Relaxed point defects in C2B9N9 (Cm)

Each is one defect in a periodic cell, named by the atoms that it adds and removes. Nearby atoms may have rearranged, and its site needn't be the most stable one. Unless it was free, the lattice is the bulk crystal's, which may come from another functional.

One B vacancy (B80C18N81, charge -3), loosely relaxed in r2SCAN+rVV10:
179
Lattice="-7.5737 0 4.3074 4.9195 0 8.3872 2.4597 18.7349 4.1936" pbc="T T T"
N -0.298 2.459 1.48
C -0.435 1.21 2.132
B -0.437 3.716 2.195
B -0.426 6.235 2.189
C -0.714 1.219 3.519
N -4.136 2.501 3.644
N -0.725 3.752 3.604
N -0.712 6.244 3.604
N -0.719 8.744 3.602
C -0.858 0.006 4.218
B 2.367 16.221 4.248
B -4.319 1.237 4.348
B 2.418 1.223 4.274
B -0.871 2.493 4.294
B 2.453 3.739 4.276
B -0.865 4.994 4.306
B 2.477 6.255 4.28
B -0.865 7.498 4.304
B 2.481 8.769 4.28
B -0.902 10.007 4.294
B 2.48 11.281 4.28
B 2.44 13.773 4.281
B -4.244 3.743 4.352
B -4.197 6.254 4.36
C -1.156 0.003 5.649
C 2.163 18.732 5.602
N 2.095 1.237 5.685
N -1.161 2.464 5.716
N 2.154 3.746 5.689
N -1.154 4.978 5.719
N 2.183 6.253 5.693
N -1.159 7.484 5.718
N 2.191 8.759 5.696
N -1.215 9.986 5.706
N 2.208 11.265 5.706
N -1.32 12.485 5.696
N 2.229 13.776 5.723
N -1.364 14.981 5.702
N 2.162 16.291 5.699
N -4.59 1.25 5.761
N -4.526 3.752 5.767
N -4.492 6.255 5.773
N -4.484 8.759 5.775
C 2.027 17.516 6.342
C -1.304 1.214 6.368
B 1.969 2.475 6.384
B -1.308 3.719 6.43
B 2.021 4.993 6.392
B -1.305 6.233 6.423
B 2.041 7.509 6.396
B -1.334 8.743 6.416
B 2.055 10.021 6.404
B -1.421 11.244 6.404
B 2.075 12.528 6.418
B -1.496 13.738 6.409
B 2.055 15.026 6.43
B -1.524 16.227 6.417
B -4.701 2.486 6.469
B -4.657 4.999 6.473
B -4.641 7.513 6.474
B -4.656 10.033 6.467
C -1.598 1.219 7.749
C 1.748 17.53 7.733
N 1.665 2.496 7.797
N -1.601 3.75 7.838
N 1.728 4.998 7.806
N -1.597 6.24 7.836
N 1.755 7.501 7.811
N -1.625 8.735 7.83
N 1.773 10.005 7.82
N -1.704 11.229 7.818
N 1.763 12.507 7.826
N -1.725 13.73 7.83
N 1.702 14.995 7.821
N -1.765 16.225 7.835
N -1.742 18.733 7.831
N -4.987 2.5 7.883
N -4.952 5.003 7.886
N -4.942 7.507 7.887
N -4.947 10.011 7.888
N -4.982 12.513 7.886
N -5.126 14.992 7.876
C -1.787 0.004 8.437
B 4.92 2.484 8.444
B 4.846 17.403 8.44
B 1.467 1.231 8.493
B -1.757 2.49 8.525
B 1.55 3.737 8.503
B -1.75 4.991 8.539
B 4.931 4.99 8.461
B 1.597 6.249 8.511
B -1.758 7.491 8.537
B 4.923 7.495 8.46
B 1.621 8.759 8.518
B -1.806 9.992 8.532
B 4.912 10.005 8.461
B 1.629 11.265 8.531
B -1.86 12.487 8.533
B 1.559 13.757 8.533
B 1.587 16.242 8.512
B -1.852 14.976 8.575
B -1.88 17.475 8.553
C -2.107 -0.001 9.861
N 1.159 1.248 9.905
N -2.056 2.458 9.946
N 1.26 3.749 9.918
N 4.638 4.976 9.874
N 1.311 6.25 9.926
N -2.053 7.478 9.95
N 4.637 7.489 9.874
N 1.342 8.751 9.932
N -2.087 9.978 9.946
N 4.65 10.001 9.88
N 1.34 11.257 9.938
N -2.076 12.472 9.949
N 4.905 12.519 9.927
N 1.191 13.771 9.917
N 1.253 16.292 9.922
N 4.676 17.455 9.915
N -2.045 4.972 9.951
N -1.997 14.959 10.001
N -2.12 17.478 9.956
N 5.449 15.021 10.318
C -2.218 1.205 10.589
B 1.067 2.487 10.617
B 1.141 4.995 10.626
B 1.18 7.505 10.634
B 4.492 8.755 10.576
B 1.196 10.014 10.641
B 4.557 11.285 10.58
B 1.077 12.518 10.643
B 0.976 15.026 10.64
C 1.119 17.519 10.57
B 4.426 18.692 10.579
B -2.203 3.714 10.661
B -2.198 6.228 10.654
B -2.221 8.737 10.651
B -2.214 11.241 10.66
B -1.913 13.708 10.741
B 4.827 13.793 10.692
B -2.304 16.218 10.738
B 4.731 16.213 10.685
B -2.275 18.712 10.67
C 0.791 17.526 11.948
C -2.508 1.214 11.976
N 0.853 5.002 12.04
N 0.892 7.503 12.048
N 0.91 10.001 12.05
N 4.164 11.248 11.978
N 0.689 12.491 12.003
N 4.112 13.738 11.98
N 0.511 15.007 11.97
N -2.751 16.221 12.041
N 4.065 16.234 11.996
N 4.071 18.729 11.988
N -2.497 3.748 12.068
N -2.492 6.24 12.066
N -2.522 8.737 12.062
N -2.5 11.237 12.075
N -1.603 13.551 12.134
N -2.545 18.732 12.082
C 7.348 18.727 12.545
B -0.069 13.736 12.59
B 0.666 11.28 12.729
B 3.931 12.503 12.673
B 3.902 14.985 12.687
B 0.44 16.233 12.681
B 3.86 17.475 12.682
B 0.746 8.765 12.752
B -2.264 12.5 12.817
N 0.375 11.265 14.148
N 0.045 13.756 14.094
N 0.069 16.305 14.083
N 3.536 17.48 14.093
B -0.529 14.999 14.737
C 0.092 17.496 14.748
B 0.137 12.567 14.814
B 3.434 18.725 14.804
C -0.166 17.52 16.16

One B vacancy (B80C18N81, charge -2, atomic moments summing to 0.8 μB), loosely relaxed in r2SCAN+rVV10:
179
Lattice="-7.5737 0 4.3074 4.9195 0 8.3872 2.4597 18.7349 4.1936" pbc="T T T"
N -0.293 2.458 1.48
C -0.429 1.212 2.132
B -0.436 3.719 2.194
B -0.428 6.238 2.186
C -0.706 1.216 3.519
N -0.724 3.751 3.602
N -0.714 6.244 3.6
N -0.725 8.747 3.595
N -4.14 2.495 3.656
C -0.846 0.004 4.217
B 2.348 16.222 4.24
B 2.406 1.225 4.292
B -0.867 2.495 4.292
B 2.445 3.736 4.286
B -0.866 4.996 4.304
B 2.473 6.249 4.285
B -0.868 7.499 4.299
B 2.476 8.764 4.283
B -0.908 10.007 4.284
B 2.462 11.275 4.276
B 2.398 13.767 4.271
B -4.327 1.235 4.358
B -4.248 3.741 4.363
B -4.2 6.251 4.367
C -1.143 0.004 5.65
C 2.168 18.733 5.602
N 2.096 1.24 5.7
N -1.155 2.46 5.715
N 2.149 3.744 5.698
N -1.155 4.976 5.717
N 2.18 6.25 5.699
N -1.162 7.484 5.712
N 2.188 8.756 5.699
N -1.218 9.987 5.695
N 2.198 11.263 5.703
N -1.316 12.484 5.683
N 2.205 13.772 5.714
N -1.353 14.982 5.701
N 2.164 16.286 5.695
N -4.601 1.239 5.773
N -4.533 3.745 5.778
N -4.496 6.252 5.78
N -4.495 8.758 5.776
C 2.033 17.516 6.338
C -1.295 1.216 6.37
B 1.966 2.484 6.4
B -1.307 3.72 6.429
B 2.017 4.995 6.401
B -1.307 6.233 6.419
B 2.038 7.506 6.402
B -1.337 8.742 6.408
B 2.05 10.016 6.404
B -1.423 11.24 6.392
B 2.062 12.52 6.414
B -1.493 13.732 6.394
B 2.041 15.02 6.421
B -1.519 16.226 6.413
B -4.711 2.483 6.479
B -4.663 4.997 6.481
B -4.648 7.511 6.48
B -4.674 10.029 6.467
C 1.761 17.528 7.73
N 1.609 -0.001 7.814
C -1.589 1.216 7.751
N 1.662 2.496 7.81
N -1.601 3.749 7.836
N 1.726 4.998 7.815
N -1.599 6.239 7.832
N 1.753 7.501 7.817
N -1.629 8.733 7.822
N 1.772 10.003 7.821
N -1.709 11.225 7.806
N 1.761 12.505 7.826
N -1.73 13.721 7.814
N 1.731 14.994 7.824
N -1.764 16.219 7.834
N -1.753 18.725 7.846
N -4.999 2.488 7.891
N -4.958 4.994 7.893
N -4.947 7.502 7.893
N -4.958 10.008 7.888
N -5.016 12.512 7.878
N -5.178 14.991 7.863
C -1.768 0 8.438
B 4.924 2.488 8.443
B 1.463 1.24 8.511
B -1.752 2.492 8.524
B 1.548 3.742 8.515
B -1.75 4.992 8.538
B 4.931 4.993 8.46
B 1.595 6.25 8.52
B -1.761 7.49 8.533
B 4.923 7.496 8.457
B 1.618 8.756 8.524
B -1.81 9.986 8.523
B 4.917 10.007 8.456
B 1.623 11.259 8.53
B -1.859 12.477 8.518
B 1.567 13.752 8.533
B -1.839 14.964 8.546
B 1.596 16.242 8.511
B -1.891 17.465 8.55
B 4.945 17.451 8.533
C -2.093 0.001 9.863
N 1.155 1.245 9.922
N -2.051 2.456 9.945
N 1.259 3.747 9.929
N -2.046 4.972 9.95
N 4.638 4.977 9.872
N 1.309 6.249 9.934
N -2.056 7.479 9.946
N 4.636 7.493 9.871
N 1.336 8.751 9.937
N -2.087 9.976 9.939
N 4.642 10.009 9.871
N 1.327 11.257 9.936
N -2.066 12.464 9.936
N 4.868 12.535 9.905
N 1.192 13.768 9.916
N 1.271 16.289 9.923
N -1.959 14.94 9.979
N -2.125 17.466 9.97
N 4.702 17.47 9.956
N 5.407 15.042 10.254
C -2.21 1.208 10.592
B 1.064 2.489 10.629
B 1.139 4.995 10.636
B 1.176 7.504 10.64
B -2.221 8.736 10.649
B 4.487 8.758 10.57
B 1.182 10.013 10.642
B 4.537 11.288 10.567
B 1.056 12.512 10.639
B 0.99 15.022 10.638
C 1.142 17.519 10.57
B 4.43 18.716 10.61
B -2.2 3.716 10.66
B -2.2 6.229 10.652
B -2.205 11.233 10.654
B -1.914 13.688 10.716
B 4.802 13.797 10.666
B -2.177 16.182 10.689
B 4.731 16.223 10.707
B -2.278 18.71 10.679
C 0.82 17.522 11.949
C -2.501 1.213 11.978
N 4.159 11.253 11.967
N 0.64 12.493 11.993
N 4.137 13.747 11.974
N 0.513 15.007 11.966
N 4.089 16.24 12.012
N -2.518 16.298 12.046
N -2.495 3.748 12.067
N 0.851 4.997 12.05
N -2.493 6.241 12.064
N 0.887 7.5 12.053
N -2.52 8.741 12.059
N 0.888 10.002 12.05
N -2.481 11.245 12.071
N -1.66 13.603 12.121
N -2.546 18.719 12.094
C 7.353 18.727 12.544
B -0.069 13.74 12.588
B 0.631 11.277 12.723
B 3.94 12.505 12.662
B 3.924 14.986 12.691
B 0.473 16.231 12.688
B 3.869 17.481 12.697
B 0.734 8.762 12.754
B -2.298 12.513 12.803
N 0.343 11.264 14.141
N 0.016 13.757 14.088
N 0.075 16.306 14.081
N 3.538 17.481 14.102
B -0.53 15.006 14.729
C 0.104 17.501 14.749
B 0.105 12.56 14.809
B 3.429 18.723 14.816
C -0.163 17.519 16.157

One C vacancy (B81C17N81, charge +2), loosely relaxed in r2SCAN+rVV10:
179
Lattice="-7.5737 0 4.3074 4.9195 0 8.3872 2.4597 18.7349 4.1936" pbc="T T T"
C -0.309 0.014 1.414
N -0.333 2.431 1.486
C -0.44 1.23 2.024
B -3.83 -0.002 2.233
B -0.48 3.723 2.181
B -0.465 6.216 2.195
N -4.121 -0.001 3.645
N -0.772 3.652 3.588
N -0.756 6.191 3.604
N -0.744 8.706 3.608
N -4.079 2.502 3.654
B 2.41 1.249 4.271
B -0.935 2.485 4.328
B 2.44 3.758 4.277
B -0.914 4.957 4.309
B 2.452 6.264 4.283
B -0.899 7.461 4.312
B 2.452 8.765 4.288
B -0.891 9.964 4.313
B 2.443 11.262 4.291
B -0.889 12.467 4.314
B 2.43 13.753 4.289
B 2.435 16.253 4.252
B -4.269 1.249 4.35
B -4.235 3.758 4.356
B -4.232 6.262 4.36
C -1.191 0.022 5.645
N 2.101 1.251 5.679
N -1.207 2.411 5.706
N 2.146 3.755 5.689
N -1.2 4.942 5.71
N 2.161 6.261 5.695
N -1.189 7.458 5.72
N 2.16 8.767 5.7
N -1.182 9.967 5.723
N 2.151 11.276 5.703
N -1.181 12.472 5.726
N 2.136 13.791 5.703
N -1.184 14.978 5.726
N 2.125 16.319 5.698
N -4.571 1.251 5.76
N -4.535 3.755 5.767
N -4.527 6.26 5.772
N -4.529 8.764 5.775
C 1.993 17.518 6.318
C -1.345 1.209 6.396
B 1.983 2.504 6.389
B -1.353 3.717 6.426
B 2.009 5.012 6.396
B -1.343 6.217 6.423
B 2.012 7.516 6.401
B -1.335 8.719 6.427
B 2.006 10.018 6.405
B -1.332 11.219 6.43
B 1.994 12.521 6.406
B -1.334 13.721 6.429
B 1.978 15.021 6.415
B -1.353 16.228 6.427
B -4.721 -0.002 6.464
B -4.701 2.503 6.466
B -4.68 5.012 6.473
B -4.678 7.514 6.478
B -4.683 10.015 6.481
B -4.691 12.516 6.482
C 1.707 17.599 7.719
N 1.671 -0.001 7.798
C -1.62 1.213 7.757
N 1.698 2.503 7.803
N -1.638 3.732 7.827
N 1.72 5.008 7.809
N -1.632 6.22 7.832
N 1.721 7.514 7.814
N -1.626 8.72 7.838
N 1.715 10.019 7.816
N -1.624 11.223 7.841
N 1.703 12.526 7.816
N -1.627 13.727 7.841
N 1.693 15.03 7.815
N -1.646 16.231 7.839
N -5.017 -0.001 7.875
N -5.006 2.502 7.877
N -4.978 5.008 7.884
N -4.971 7.513 7.89
N -4.976 10.016 7.893
N -4.986 12.518 7.895
N -4.996 15.009 7.894
B 4.903 2.498 8.405
B 1.532 1.25 8.502
B -1.784 2.5 8.527
B 1.562 3.759 8.508
B -1.785 4.987 8.536
B 4.896 4.989 8.457
B 1.571 6.264 8.514
B -1.778 7.477 8.54
B 4.907 7.477 8.466
B 1.568 8.766 8.519
B -1.775 9.972 8.545
B 4.913 9.972 8.471
B 1.56 11.265 8.521
B -1.776 12.472 8.545
B 4.914 12.471 8.471
B 1.548 13.762 8.523
B -1.788 14.975 8.542
B 4.901 14.974 8.468
B 1.546 16.266 8.505
B -1.818 17.482 8.54
B 4.873 17.481 8.465
C 1.55 18.726 8.454
C -2.053 0 9.868
N 1.25 1.251 9.918
N -2.075 2.452 9.943
N 1.286 3.754 9.925
N 4.597 4.946 9.875
N -2.076 4.961 9.948
N 1.283 6.259 9.928
N 4.613 7.456 9.88
N 1.276 8.765 9.93
N 4.621 9.965 9.883
N 1.269 11.271 9.931
N 4.622 12.472 9.883
N 1.26 13.781 9.931
N 4.611 14.978 9.881
N 1.255 16.303 9.919
N 4.574 17.482 9.876
N -2.07 7.466 9.952
N -2.067 9.97 9.957
N -2.068 12.474 9.957
N -2.08 14.979 9.956
N -2.113 17.482 9.952
C -2.205 1.218 10.582
B 1.117 2.503 10.624
B 1.132 5.011 10.629
B 1.128 7.514 10.633
B 4.467 8.715 10.584
B 1.122 10.015 10.636
B 4.472 11.217 10.586
B 1.114 12.514 10.638
B 4.47 13.721 10.585
B 1.106 15.013 10.643
B 4.449 16.228 10.582
C 1.121 17.508 10.564
B 4.421 18.733 10.58
B -2.228 3.722 10.652
B -2.224 6.223 10.655
B -2.219 8.721 10.659
B -2.217 11.221 10.662
B -2.222 13.722 10.661
B -2.241 16.228 10.658
C -2.497 1.217 11.967
N 0.843 5.006 12.042
N 0.836 7.51 12.045
N 0.83 10.013 12.048
N 4.181 11.216 11.997
N 0.823 12.513 12.048
N 4.18 13.723 11.998
N 0.817 14.998 12.044
N 4.159 16.229 11.996
C 0.842 17.525 11.951
N -2.528 3.741 12.064
N -2.52 6.222 12.069
N -2.512 8.72 12.072
N -2.51 11.222 12.074
N -2.515 13.726 12.073
N -2.54 16.23 12.07
C 0.698 18.727 12.639
C -2.644 0.014 12.653
B 4.021 14.973 12.699
B 0.676 16.238 12.726
B 3.991 17.481 12.694
B 0.683 8.762 12.75
B 0.676 11.258 12.753
B 0.669 13.747 12.756
N 3.71 17.483 14.111
N 0.384 11.27 14.165
N 0.377 13.78 14.166
N 0.381 16.295 14.153
C 0.25 17.519 14.792
B 0.224 15.021 14.873
C -0.042 17.533 16.185

One C vacancy (B81C17N81, charge -2), loosely relaxed in r2SCAN+rVV10:
179
Lattice="-7.5737 0 4.3074 4.9195 0 8.3872 2.4597 18.7349 4.1936" pbc="T T T"
N -0.262 2.504 1.389
C -0.266 0.087 1.463
C -0.411 1.347 2.136
B -3.855 0.001 2.233
B -0.435 3.706 2.157
B -0.448 6.189 2.185
N -0.715 3.503 3.521
B -0.726 1.607 3.616
N -4.137 2.505 3.647
N -0.734 6.114 3.592
N -0.731 8.671 3.595
C -7.549 0.046 4.336
C -0.866 0.211 4.317
B 2.34 1.248 4.261
B 2.381 3.749 4.269
B -0.876 4.751 4.268
B 2.426 6.258 4.282
B -0.881 7.38 4.284
B 2.449 8.77 4.292
B -0.878 9.932 4.294
B 2.456 11.28 4.303
B -0.884 12.459 4.299
B 2.454 13.786 4.317
B 2.46 16.288 4.326
B -4.288 1.249 4.35
B -4.253 3.748 4.358
B -4.236 6.257 4.363
C -1.155 0.034 5.726
N 2.06 1.252 5.677
N 2.091 3.761 5.683
N -1.17 4.877 5.696
N 2.133 6.27 5.695
N -1.175 7.419 5.695
N 2.156 8.78 5.705
N -1.171 9.943 5.706
N 2.163 11.292 5.716
N -1.175 12.459 5.712
N 2.162 13.814 5.728
N -1.201 14.97 5.715
N 2.169 16.35 5.742
N -4.592 1.252 5.758
N -1.151 2.381 5.806
N -4.557 3.759 5.767
N -4.534 6.266 5.775
N -4.524 8.773 5.782
B 1.905 0.003 6.377
B 1.903 2.5 6.377
B -1.32 3.619 6.44
B 1.959 5.005 6.389
B -1.324 6.14 6.378
B 1.995 7.518 6.402
B -1.322 8.677 6.397
B 2.01 10.034 6.412
B -1.32 11.202 6.409
B 2.012 12.557 6.422
B -1.334 13.721 6.416
B 2.014 15.093 6.439
B -1.37 16.235 6.419
C 2.038 17.627 6.403
B -4.757 0.001 6.46
C -1.304 1.244 6.472
B -4.73 2.498 6.466
B -4.7 5.003 6.474
B -4.681 7.513 6.481
B -4.674 10.025 6.488
B -4.678 12.538 6.499
N 1.635 2.506 7.796
N 1.677 5.014 7.806
N -1.629 6.206 7.802
N 1.706 7.524 7.817
N -1.617 8.707 7.811
N 1.717 10.037 7.825
N -1.612 11.212 7.823
N 1.717 12.552 7.833
N -1.625 13.719 7.829
N 1.716 15.072 7.844
N -1.666 16.226 7.831
C 1.745 17.691 7.785
N -1.695 18.733 7.834
N -5.058 -0.002 7.867
C -1.604 1.205 7.851
N -5.04 2.506 7.873
N -1.64 3.727 7.861
N -5.006 5.013 7.883
N -4.979 7.521 7.893
N -4.968 10.027 7.902
N -4.968 12.53 7.913
N -4.972 15.024 7.929
B 4.929 2.526 8.403
B 4.904 4.998 8.444
B 1.479 1.249 8.499
B 1.513 3.751 8.505
B -1.791 4.969 8.524
B 1.547 6.261 8.514
B -1.775 7.451 8.506
B 4.91 7.475 8.454
B 1.565 8.776 8.522
B -1.764 9.958 8.52
B 4.922 9.97 8.454
B 1.568 11.295 8.529
B -1.765 12.469 8.529
B 4.92 12.475 8.457
B 1.565 13.818 8.535
B -1.792 14.981 8.533
B 4.884 14.984 8.456
B 1.577 16.362 8.527
B -1.837 17.488 8.536
B 4.819 17.489 8.452
B -1.781 2.491 8.569
N 4.622 4.975 9.845
C -2.049 0.001 9.927
N 1.203 1.252 9.914
N 1.238 3.759 9.921
N -2.089 4.98 9.933
N 1.264 6.268 9.929
N -2.073 7.471 9.923
N 4.622 7.46 9.867
N 1.276 8.777 9.935
N -2.058 9.968 9.935
N 4.63 9.961 9.869
N 1.276 11.288 9.942
N -2.057 12.47 9.943
N 4.628 12.466 9.871
N 1.27 13.804 9.947
N -2.085 14.974 9.946
N 4.597 14.972 9.871
N 1.278 16.323 9.948
N -2.138 17.479 9.945
N 4.531 17.479 9.867
N -2.081 2.461 9.978
C -2.204 1.222 10.623
B 1.084 2.498 10.626
B -2.235 3.733 10.649
B 1.112 5.004 10.631
B -2.232 6.223 10.635
B 1.125 7.516 10.636
B -2.216 8.715 10.636
B 4.478 8.7 10.572
B 1.129 10.03 10.641
B -2.206 11.22 10.644
B 4.481 11.212 10.573
B 1.123 12.547 10.646
B -2.22 13.728 10.648
B 4.466 13.724 10.574
B -2.267 16.237 10.649
B 4.415 16.236 10.571
C 1.15 17.562 10.615
B 1.12 15.066 10.656
C -2.487 1.231 11.993
N -2.521 3.778 12.034
N 0.822 5.012 12.044
N -2.522 6.245 12.045
N 0.836 7.519 12.049
N 4.189 11.198 11.985
N 4.175 13.714 11.987
N 4.127 16.224 11.985
C 0.861 17.532 12.006
N 4.089 18.733 11.987
N -2.508 8.726 12.052
N 0.838 10.024 12.055
N -2.499 11.221 12.059
N 0.83 12.525 12.061
N -2.514 13.723 12.062
N 0.825 15.011 12.068
N -2.57 16.227 12.059
B 4.006 14.977 12.688
B 3.95 17.486 12.689
C 0.711 18.732 12.705
B 0.689 8.767 12.756
B 0.686 11.276 12.761
B 0.677 13.777 12.77
B 0.686 16.268 12.766
N 3.67 17.479 14.103
N 0.395 11.281 14.176
N 0.387 13.79 14.187
N 0.39 16.299 14.194
B 0.237 15.05 14.906
C 0.257 17.54 14.857
C -0.027 17.554 16.239

One C vacancy (B81C17N81, charge -4), loosely relaxed in r2SCAN+rVV10:
179
Lattice="-7.5737 0 4.3074 4.9195 0 8.3872 2.4597 18.7349 4.1936" pbc="T T T"
N 0.8 2.828 1.691
B -0.524 6.218 2.199
B 0.013 3.792 2.329
N -4.132 2.499 3.644
N -0.774 6.239 3.624
N -0.777 8.732 3.612
N -0.461 3.756 3.715
C 0.142 1.21 3.993
B 1.814 1.244 4.119
C -0.564 0.045 4.349
B 2.433 3.693 4.251
B -0.85 4.967 4.338
B 2.48 6.226 4.262
B -0.924 7.471 4.321
B 2.457 8.745 4.259
B -0.905 9.977 4.317
B 2.453 11.256 4.261
B -0.897 12.486 4.314
B 2.463 13.759 4.27
B 2.442 16.264 4.252
B -4.37 1.238 4.356
B -0.53 2.471 4.438
B -4.207 3.74 4.372
B -4.162 6.243 4.353
C 1.929 18.66 5.545
C -1.201 0.023 5.648
N -4.794 1.232 5.702
N 2.011 1.242 5.674
N -1.262 2.467 5.715
N 2.168 3.742 5.696
N -1.25 4.977 5.728
N 2.164 6.249 5.678
N -1.204 7.477 5.739
N 2.148 8.754 5.669
N -1.185 9.976 5.734
N 2.152 11.259 5.671
N -1.187 12.474 5.728
N 2.159 13.771 5.677
N -1.204 14.973 5.724
N 2.156 16.295 5.682
N -4.501 3.765 5.754
N -4.428 6.264 5.769
N -4.504 8.761 5.753
B -4.85 0.007 6.441
B 1.917 0.016 6.377
C -1.401 1.234 6.371
B -5.271 2.531 6.362
B 1.976 2.465 6.381
B -1.462 3.711 6.418
B 2.019 4.971 6.381
B -1.388 6.209 6.436
B 2 7.488 6.371
B -1.343 8.72 6.439
B 1.995 10.005 6.371
B -1.334 11.229 6.434
B 2 12.526 6.375
B -1.341 13.737 6.43
B 2.003 15.059 6.384
B -1.358 16.24 6.431
C 2.058 17.595 6.378
B -1.36 18.732 6.441
B -4.606 4.977 6.462
B -4.628 7.496 6.461
B -4.67 10.009 6.453
B -4.674 12.524 6.455
C -1.71 1.223 7.732
N 1.702 2.496 7.811
N -1.762 3.758 7.821
N 1.714 4.999 7.799
N 1.698 7.503 7.785
N 1.697 10.005 7.783
N -1.629 11.222 7.847
N 1.695 12.506 7.785
N -1.637 13.72 7.842
N 1.692 15.003 7.793
N -1.653 16.219 7.839
C 1.905 17.556 7.8
N -1.657 18.724 7.841
N -5.149 2.506 7.854
N -4.925 5.001 7.876
N -1.685 6.229 7.853
N -4.944 7.503 7.87
N -1.638 8.724 7.853
N -4.968 10.004 7.865
N -4.964 12.501 7.868
N -4.955 14.988 7.875
C -1.824 0.013 8.424
B 4.811 17.508 8.435
B 1.55 1.24 8.515
B -1.887 2.497 8.497
B 1.575 3.731 8.509
B 4.865 4.933 8.491
B 1.562 6.237 8.493
B 4.845 7.455 8.469
B 1.549 8.749 8.485
B 4.884 9.969 8.468
B 1.548 11.262 8.484
B -1.781 12.481 8.547
B 4.907 12.482 8.468
B 1.546 13.778 8.484
B -1.786 14.988 8.545
B 4.905 14.995 8.465
B 1.603 16.298 8.49
B -1.816 17.488 8.545
B -1.873 4.968 8.558
B -1.811 7.466 8.556
B -1.784 9.972 8.551
C 4.519 1.118 8.843
B 5.134 2.504 8.786
C -2.046 0.046 9.844
N 1.254 1.244 9.926
N -2.063 2.446 9.928
N 1.289 3.747 9.924
N 4.571 4.989 9.906
N 1.283 6.256 9.909
N 4.53 7.483 9.875
N 1.261 8.758 9.9
N 4.591 9.979 9.881
N 1.258 11.262 9.9
N 4.615 12.476 9.882
N 1.261 13.77 9.906
N 4.604 14.979 9.88
N 1.264 16.288 9.914
N -2.118 17.47 9.944
N 4.532 17.48 9.87
N -2.148 4.944 9.981
N -2.11 7.463 9.967
N -2.084 9.969 9.963
N -2.074 12.47 9.96
N -2.068 14.97 9.959
C -2.099 1.243 10.611
B 1.113 2.485 10.638
B 1.165 4.988 10.625
B 1.134 7.497 10.61
B 4.42 8.724 10.582
B 1.115 10.01 10.602
B 4.457 11.232 10.585
B 1.114 12.527 10.603
B 4.461 13.743 10.581
B 1.112 15.045 10.612
B 4.425 16.256 10.574
C 1.086 17.538 10.556
B -2.277 3.66 10.709
B -2.282 6.193 10.672
B -2.25 8.711 10.664
B -2.23 11.225 10.662
B -2.219 13.736 10.661
B -2.239 16.245 10.659
C 0.792 17.533 11.927
N 0.915 5.008 12.039
N 0.867 7.51 12.027
N 0.831 10.009 12.018
N 4.17 11.228 12
N 0.827 12.506 12.021
N 4.167 13.726 11.996
N 0.821 14.994 12.023
N 4.136 16.227 11.994
N -2.691 18.709 12.026
N 4.114 18.726 11.999
N -2.555 3.667 12.121
N -2.583 6.207 12.08
N -2.555 8.717 12.074
N -2.525 11.22 12.075
N -2.508 13.721 12.075
N -2.519 16.22 12.071
C 7.088 18.605 12.561
B 0.702 8.753 12.726
B 0.681 11.261 12.722
B 0.679 13.764 12.727
B 4.008 14.993 12.697
B 0.668 16.262 12.702
B 3.978 17.492 12.702
N 0.393 11.264 14.137
N 0.394 13.774 14.142
N 0.4 16.294 14.127
N 3.683 17.473 14.113
C 0.251 17.553 14.764
B 0.248 15.045 14.854
C -0.104 17.508 16.112
